Relaxed structures from a DFT study of these cases:
- a Si dangling bond (backed by three O) with P in place of the Si near the interface of SiO2 on the polar faces of 4H-SiC
- a Si dangling bond (backed by three O) near the interface of SiO2 on the polar faces of 4H-SiC

They can include metastable forms and reference structures, such as a clean host or a free molecule. Learned potentials proposed many of the starting structures, and made any amorphous part.

A periodic cell (C91H7O63PSi119), relaxed in HSE06:
281
Lattice="11.0972 0 0 -0.4268 11.089 0 -0.8096 0.6209 25.9901" pbc="T T T"
C 4.05 4.635 0.513
C 3.16 7.626 0.637
C 7.957 1.049 0.742
C 4.928 1.636 0.657
C 0.961 5.301 0.732
C 6.147 6.864 0.71
C 8.265 9.033 0.709
C 10.844 0.115 0.778
C 1.88 2.382 0.772
C 10.007 3.053 0.803
C 7.025 3.892 0.787
C 9.177 6.07 0.814
C 0.175 8.291 0.815
C 5.299 9.819 0.79
C 2.311 10.563 0.771
Si 3.621 2.899 1.243
Si 2.744 5.853 1.18
Si 5.728 5.13 1.3
Si 4.868 8.087 1.34
Si 7.027 10.328 1.281
Si 1.453 0.663 1.392
Si 6.59 2.177 1.36
Si 0.6 3.58 1.396
Si 8.73 4.321 1.4
Si -0.233 6.586 1.445
Si 7.846 7.323 1.355
Si 1.888 8.82 1.353
Si 9.974 9.501 1.385
Si 4.028 11.045 1.37
Si 9.626 1.367 1.509
C 2.744 5.843 3.13
C 6.588 2.152 3.244
C 3.615 2.898 3.169
C 5.721 5.112 3.2
C 7.869 7.32 3.237
C 4.871 8.073 3.222
C 1.899 8.806 3.239
C 7.028 10.313 3.197
C 4.029 11.037 3.248
C 1.463 0.668 3.269
C 9.596 1.388 3.342
C 0.614 3.609 3.271
C 8.729 4.358 3.27
C -0.227 6.572 3.296
C 9.993 9.521 3.265
Si 5.304 3.387 3.847
Si 2.336 4.126 3.826
Si 4.442 6.341 3.826
Si 6.586 8.572 3.838
Si 6.165 0.429 3.866
Si 3.18 1.179 3.861
Si 0.205 1.895 3.927
Si 8.293 2.633 3.895
Si 10.439 4.844 3.897
Si 7.431 5.595 3.857
Si 1.492 7.072 3.855
Si 9.575 7.804 3.892
Si 3.601 9.307 3.869
Si 0.613 10.026 3.885
Si 8.72 10.75 3.904
C 5.308 3.38 5.745
C 2.34 4.125 5.735
C 7.437 5.595 5.747
C 4.449 6.343 5.729
C 1.49 7.072 5.749
C 6.585 8.565 5.736
C 6.165 0.416 5.756
C 3.18 1.172 5.762
C 0.197 1.896 5.798
C 8.292 2.631 5.773
C 10.439 4.848 5.773
C 9.58 7.806 5.772
C 3.603 9.303 5.761
C 0.617 10.028 5.777
C 8.719 10.753 5.782
Si 1.478 0.667 6.404
Si 9.574 1.394 6.386
Si 6.581 2.137 6.378
Si 3.609 2.892 6.388
Si 0.637 3.628 6.382
Si 8.723 4.36 6.373
Si 5.724 5.111 6.36
Si 2.759 5.843 6.383
Si -0.22 6.578 6.371
Si 7.859 7.327 6.362
Si 4.88 8.066 6.371
Si 1.903 8.797 6.39
Si 10.006 9.53 6.4
Si 7.01 10.277 6.396
Si 4.033 11.025 6.391
C 8.728 4.357 8.249
C 5.723 5.112 8.242
C -0.214 6.581 8.245
C 7.858 7.332 8.236
C 1.476 0.67 8.292
C 9.573 1.39 8.256
C 6.577 2.126 8.259
C 3.611 2.885 8.284
C 0.643 3.628 8.258
C 2.757 5.841 8.279
C 4.883 8.063 8.264
C 1.904 8.796 8.278
C 10.008 9.535 8.282
C 7.011 10.279 8.286
C 4.032 11.021 8.286
Si 10.038 3.105 8.847
Si 6.988 3.857 8.834
Si 9.16 6.115 8.822
Si 7.871 0.917 8.914
Si 4.879 1.651 8.939
Si 1.908 2.401 8.924
Si 4.031 4.608 8.917
Si 1.051 5.346 8.911
Si 6.161 6.831 8.887
Si 3.186 7.565 8.916
Si 0.195 8.3 8.9
Si 8.293 9.045 8.902
Si 5.305 9.783 8.921
Si 2.329 10.522 8.914
Si -0.667 11.266 8.907
C 10.051 3.091 10.705
C 6.98 3.846 10.682
C 9.161 6.12 10.669
C 7.876 0.921 10.822
C 1.906 2.408 10.827
C 4.036 4.608 10.822
C 1.051 5.341 10.818
C 6.163 6.829 10.782
C 3.191 7.566 10.819
C 0.192 8.293 10.788
C 8.293 9.044 10.794
C 5.306 9.782 10.823
C 2.325 10.522 10.8
C -0.671 11.273 10.796
C 4.877 1.649 10.865
Si 8.73 4.352 11.087
Si 1.469 0.674 11.404
Si 6.603 2.162 11.447
Si 5.769 5.091 11.386
Si -0.259 6.559 11.394
Si 7.88 7.297 11.384
Si 1.895 8.798 11.416
Si 10.011 9.541 11.392
Si 7.018 10.278 11.436
Si 9.585 1.424 11.451
Si 3.599 2.9 11.499
Si 0.601 3.619 11.453
Si 2.764 5.842 11.454
Si 4.899 8.057 11.463
Si 4.019 10.996 11.476
C 8.738 4.334 12.809
C 1.474 0.675 13.26
C 5.818 5.077 13.265
C -0.286 6.528 13.293
C 7.9 7.265 13.277
C 1.877 8.793 13.29
C 10.015 9.555 13.26
C 7.018 10.276 13.323
C 9.58 1.449 13.426
C 6.62 2.173 13.377
C 0.561 3.622 13.403
C 2.786 5.857 13.36
C 4.918 8.05 13.404
C 4.016 10.977 13.395
C 3.581 2.921 13.461
Si 10.192 4.788 13.838
Si 7.638 5.432 13.786
Si 9.595 7.81 13.84
Si 8.355 2.878 13.868
Si 4.561 6.293 13.927
Si 1.419 7.069 13.892
Si 0.616 10.043 13.879
Si 8.727 10.77 13.925
Si 6.165 0.424 13.956
Si 3.159 1.145 13.956
Si 0.222 1.87 13.987
Si 5.351 3.411 13.958
Si 2.241 4.195 14.038
Si 6.663 8.522 13.954
Si 3.554 9.212 14.031
C 8.719 4.403 15.125
H 1.254 7.146 15.338
O 9.537 7.938 15.47
O 0.668 10.212 15.523
O 6.044 0.427 15.571
O 2.949 1.025 15.585
O 0.423 1.655 15.647
O 5.529 3.621 15.588
O 1.968 4.491 15.649
O 4.822 6.152 15.556
O 6.989 8.554 15.583
O 3.329 8.941 15.649
O 8.732 10.504 15.555
Si 8.483 8.994 16.119
Si 1.525 0.542 16.21
H 8.703 4.441 16.21
Si 5.19 4.896 16.525
Si 6.203 0.735 17.132
H 10.389 1.731 17.088
Si 2.394 5.141 17.079
O 2.45 6.754 17.073
Si 3.077 8.25 17.11
O 7.439 1.751 17.302
O 3.863 4.545 17.369
O 4.87 1.449 17.733
O 6.255 5.224 17.703
O 8.737 8.928 17.687
O 4.529 8.187 17.8
O 1.217 11.498 17.811
O 10 1.506 17.942
O 6.056 10.399 17.855
O 2.082 9.104 18.061
O 1.504 4.615 18.321
Si 8.592 2.133 18.363
O 8.713 3.755 18.451
Si 5.562 9.075 18.649
O 8.881 6.455 18.693
Si 8.369 7.975 18.933
Si 1.474 10.328 18.93
Si 4.56 2.235 19.117
O 6.766 8.091 19.073
O 3.013 2.66 19.276
O 5.571 3.471 19.325
P 5.718 5.08 19.292
Si 8.629 5.033 19.43
Si 1.884 3.744 19.646
O 0.07 10.018 19.653
O 8.155 1.468 19.771
O 4.845 9.586 19.986
O 7.127 5.16 20.054
O 2.503 10.694 20.147
O 0.519 3.042 20.164
O 9.072 8.556 20.249
O 4.956 1.199 20.281
O 9.688 4.819 20.628
Si 4.048 10.8 20.663
Si 10.086 9.677 20.803
O 2.425 4.676 20.881
Si 8.664 1.156 21.265
Si -0.542 3.604 21.266
O 9.216 10.953 21.28
O 9.557 2.432 21.723
O 1.045 6.713 21.764
O -0.249 9.024 22.075
O 7.345 0.943 22.201
Si 1.635 5.258 22.174
O 4.504 10.711 22.214
O 0.377 4.243 22.459
Si 0.186 7.645 22.768
Si 5.619 11.541 23.063
O 9.965 6.798 23.225
O 2.507 5.492 23.518
O 5.226 1.581 23.848
O 8.825 4.465 24.128
O 1.136 7.927 24.053
O 4.106 3.705 24.24
O 9.752 2.038 24.338
O 5.057 5.999 24.322
O 3.925 8.192 24.285
O 6.665 8.251 24.302
O 6.158 10.654 24.289
O 2.624 1.585 24.382
O 2.372 10.121 24.351
O 8.702 10.384 24.357
O -0.007 11.256 24.352
Si 9.585 5.88 24.491
Si 3.662 5.177 24.614
Si 4.075 2.209 24.763
Si 5.306 7.519 24.834
Si 2.43 8.568 24.779
Si 7.305 9.679 24.845
Si 1.492 11.327 24.92
Si 9.625 11.634 24.906
Si 8.792 3.125 25.07
O -0.105 5.67 25.311
O 7.444 2.144 25.358
O 8.547 6.766 25.373
H 0.988 3.011 25.668
H 6.246 4.5 25.683
H -0.653 8.867 25.711
H 4.46 10.451 25.688

A periodic cell (C91H7O63PSi119, charge +2), relaxed in HSE06:
281
Lattice="11.0972 0 0 -0.4268 11.089 0 -0.8096 0.6209 25.9901" pbc="T T T"
C 4.049 4.634 0.505
C 4.927 1.635 0.65
C 3.162 7.626 0.627
C 7.961 1.049 0.725
C 0.956 5.295 0.711
C 6.151 6.862 0.701
C 8.269 9.033 0.701
C 10.846 0.114 0.768
C 1.88 2.383 0.763
C 10.006 3.05 0.792
C 7.023 3.889 0.778
C 9.184 6.062 0.792
C 0.18 8.292 0.805
C 5.299 9.819 0.78
C 2.312 10.564 0.761
Si 3.619 2.902 1.233
Si 2.746 5.86 1.17
Si 5.724 5.133 1.29
Si 7.842 7.333 1.348
Si 4.868 8.09 1.329
Si 1.893 8.826 1.343
Si 7.025 10.331 1.268
Si 1.452 0.664 1.382
Si 6.583 2.177 1.35
Si 0.594 3.577 1.389
Si 8.727 4.316 1.39
Si -0.232 6.599 1.441
Si 9.972 9.506 1.377
Si 4.025 11.048 1.36
Si 9.627 1.366 1.501
C 2.744 5.841 3.122
C 6.592 2.148 3.235
C 3.616 2.896 3.162
C 5.723 5.109 3.192
C 7.875 7.316 3.229
C 4.874 8.071 3.214
C 1.902 8.805 3.232
C 7.032 10.312 3.188
C 4.032 11.035 3.24
C 1.465 0.668 3.262
C 9.599 1.387 3.335
C 0.615 3.608 3.265
C 8.731 4.356 3.261
C -0.224 6.569 3.287
C 9.997 9.52 3.259
Si 5.302 3.387 3.841
Si 2.336 4.126 3.82
Si 4.442 6.342 3.82
Si 6.585 8.574 3.832
Si 6.164 0.428 3.861
Si 3.18 1.179 3.856
Si 0.206 1.895 3.922
Si 8.292 2.633 3.889
Si 10.438 4.843 3.891
Si 7.43 5.594 3.852
Si 1.496 7.076 3.851
Si 9.575 7.808 3.889
Si 3.602 9.309 3.864
Si 0.615 10.028 3.88
Si 8.72 10.751 3.899
C 5.311 3.377 5.739
C 2.343 4.122 5.731
C 7.44 5.593 5.741
C 4.451 6.34 5.722
C 1.494 7.07 5.743
C 6.589 8.562 5.729
C 6.169 0.412 5.751
C 3.184 1.169 5.757
C 0.2 1.894 5.794
C 8.295 2.628 5.767
C 10.442 4.846 5.767
C 9.584 7.804 5.767
C 3.607 9.301 5.756
C 0.621 10.026 5.772
C 8.723 10.75 5.777
Si 1.483 0.664 6.402
Si 9.58 1.391 6.384
Si 6.586 2.131 6.376
Si 3.613 2.887 6.385
Si 0.64 3.624 6.38
Si 8.727 4.356 6.37
Si 5.729 5.105 6.357
Si 2.763 5.838 6.381
Si -0.214 6.574 6.369
Si 7.865 7.322 6.359
Si 4.885 8.062 6.368
Si 1.909 8.793 6.388
Si 10.013 9.527 6.398
Si 7.016 10.272 6.395
Si 4.037 11.021 6.389
C 8.73 4.355 8.245
C 5.725 5.11 8.237
C -0.21 6.58 8.242
C 7.861 7.331 8.232
C 1.479 0.668 8.289
C 9.576 1.388 8.255
C 6.579 2.122 8.255
C 3.614 2.883 8.281
C 0.646 3.627 8.257
C 2.76 5.84 8.275
C 4.887 8.062 8.26
C 1.908 8.794 8.276
C 10.011 9.533 8.279
C 7.013 10.277 8.283
C 4.035 11.018 8.283
Si 6.992 3.851 8.834
Si 9.166 6.112 8.823
Si 7.876 0.912 8.918
Si 4.884 1.646 8.943
Si 1.913 2.396 8.928
Si 10.043 3.101 8.851
Si 4.036 4.603 8.92
Si 1.058 5.342 8.915
Si 6.166 6.826 8.889
Si 3.192 7.561 8.919
Si 0.202 8.296 8.903
Si 8.299 9.041 8.904
Si 5.311 9.778 8.924
Si 2.335 10.517 8.917
Si -0.66 11.261 8.911
C 10.057 3.087 10.71
C 6.981 3.843 10.68
C 9.164 6.119 10.666
C 7.879 0.919 10.822
C 1.91 2.408 10.826
C 4.04 4.606 10.82
C 1.056 5.339 10.818
C 6.167 6.827 10.779
C 3.195 7.564 10.818
C 0.195 8.291 10.787
C 8.296 9.041 10.792
C 5.309 9.78 10.822
C 2.328 10.521 10.799
C -0.668 11.272 10.795
C 4.88 1.647 10.865
Si 8.725 4.359 11.091
Si 1.47 0.676 11.413
Si 5.769 5.093 11.393
Si -0.259 6.56 11.403
Si 7.879 7.299 11.392
Si 1.895 8.799 11.426
Si 10.011 9.542 11.401
Si 7.017 10.278 11.445
Si 9.583 1.424 11.466
Si 6.603 2.163 11.458
Si 3.6 2.903 11.511
Si 0.603 3.622 11.467
Si 2.765 5.844 11.465
Si 4.899 8.059 11.473
Si 4.019 10.997 11.486
C 8.751 4.322 12.811
C 1.479 0.672 13.261
C 5.827 5.071 13.264
C -0.281 6.523 13.295
C 7.907 7.258 13.277
C 1.882 8.79 13.292
C 10.02 9.55 13.262
C 7.023 10.271 13.324
C 9.586 1.443 13.429
C 6.625 2.169 13.38
C 0.568 3.619 13.404
C 2.794 5.854 13.363
C 4.925 8.047 13.405
C 4.02 10.972 13.396
C 3.587 2.918 13.463
Si 7.642 5.429 13.796
Si 8.356 2.875 13.882
Si 10.196 4.787 13.851
Si 4.567 6.291 13.939
Si 1.423 7.068 13.905
Si 9.598 7.809 13.852
Si 0.619 10.043 13.891
Si 8.729 10.766 13.939
Si 6.167 0.421 13.971
Si 3.163 1.143 13.968
Si 0.227 1.868 14.001
Si 5.354 3.41 13.972
Si 6.667 8.52 13.965
Si 3.557 9.209 14.045
Si 2.244 4.196 14.053
C 8.72 4.404 15.13
H 1.254 7.144 15.349
O 9.541 7.936 15.475
O 0.67 10.214 15.527
O 6.045 0.422 15.576
O 2.952 1.022 15.589
O 5.538 3.624 15.592
O 4.836 6.15 15.557
O 6.996 8.549 15.585
O 8.736 10.498 15.56
O 0.433 1.656 15.65
O 1.963 4.493 15.652
O 3.329 8.933 15.652
Si 8.487 8.99 16.137
Si 1.53 0.542 16.227
H 8.701 4.442 16.215
Si 5.194 4.896 16.539
Si 6.21 0.727 17.145
H 10.408 1.755 17.121
Si 2.391 5.139 17.091
O 2.449 6.751 17.067
Si 3.078 8.247 17.124
O 7.449 1.743 17.294
O 3.862 4.543 17.366
O 4.877 1.443 17.738
O 6.26 5.224 17.71
O 8.741 8.925 17.698
O 4.532 8.181 17.802
O 1.221 11.5 17.821
O 6.062 10.387 17.855
O 10.003 1.5 17.957
O 2.079 9.105 18.06
O 1.502 4.608 18.326
Si 8.592 2.131 18.366
O 8.713 3.755 18.44
O 8.884 6.45 18.691
Si 5.565 9.066 18.656
Si 8.371 7.967 18.944
Si 1.472 10.324 18.94
Si 4.564 2.228 19.125
O 6.768 8.081 19.076
O 3.019 2.656 19.274
O 5.58 3.463 19.325
P 5.729 5.069 19.304
Si 8.636 5.028 19.428
O 0.063 10.017 19.649
Si 1.886 3.734 19.65
O 8.144 1.473 19.773
O 4.845 9.579 19.989
O 7.135 5.152 20.06
O 0.525 3.03 20.172
O 2.5 10.686 20.155
O 4.956 1.192 20.289
O 9.073 8.547 20.26
O 9.696 4.813 20.623
Si 4.046 10.791 20.665
Si 10.082 9.68 20.801
O 2.427 4.671 20.882
Si 8.662 1.157 21.263
Si -0.54 3.597 21.265
O 9.209 10.952 21.28
O 9.556 2.431 21.729
O 1.049 6.717 21.758
O -0.246 9.036 22.077
O 7.347 0.941 22.208
Si 1.632 5.258 22.165
O 4.501 10.702 22.219
O 0.372 4.247 22.462
Si 0.189 7.653 22.752
Si 5.619 11.534 23.054
O 9.965 6.805 23.213
O 2.501 5.495 23.517
O 5.231 1.572 23.853
O 1.133 7.929 24.05
O 8.818 4.467 24.124
O 4.113 3.705 24.236
O 9.754 2.036 24.333
O 5.063 5.995 24.32
O 3.93 8.191 24.279
O 6.679 8.24 24.301
O 2.384 10.124 24.347
O 6.155 10.648 24.29
O -0.005 11.249 24.346
O 2.619 1.592 24.378
O 8.707 10.377 24.352
Si 9.584 5.881 24.463
Si 3.663 5.178 24.594
Si 4.075 2.207 24.746
Si 5.31 7.516 24.816
Si 2.432 8.568 24.758
Si 7.307 9.677 24.827
Si 1.495 11.328 24.902
Si 9.627 11.63 24.888
Si 8.791 3.123 25.052
O -0.113 5.685 25.308
O 7.442 2.141 25.352
O 8.559 6.768 25.372
H 0.988 3.013 25.659
H 6.243 4.495 25.673
H -0.648 8.865 25.701
H 4.462 10.45 25.678
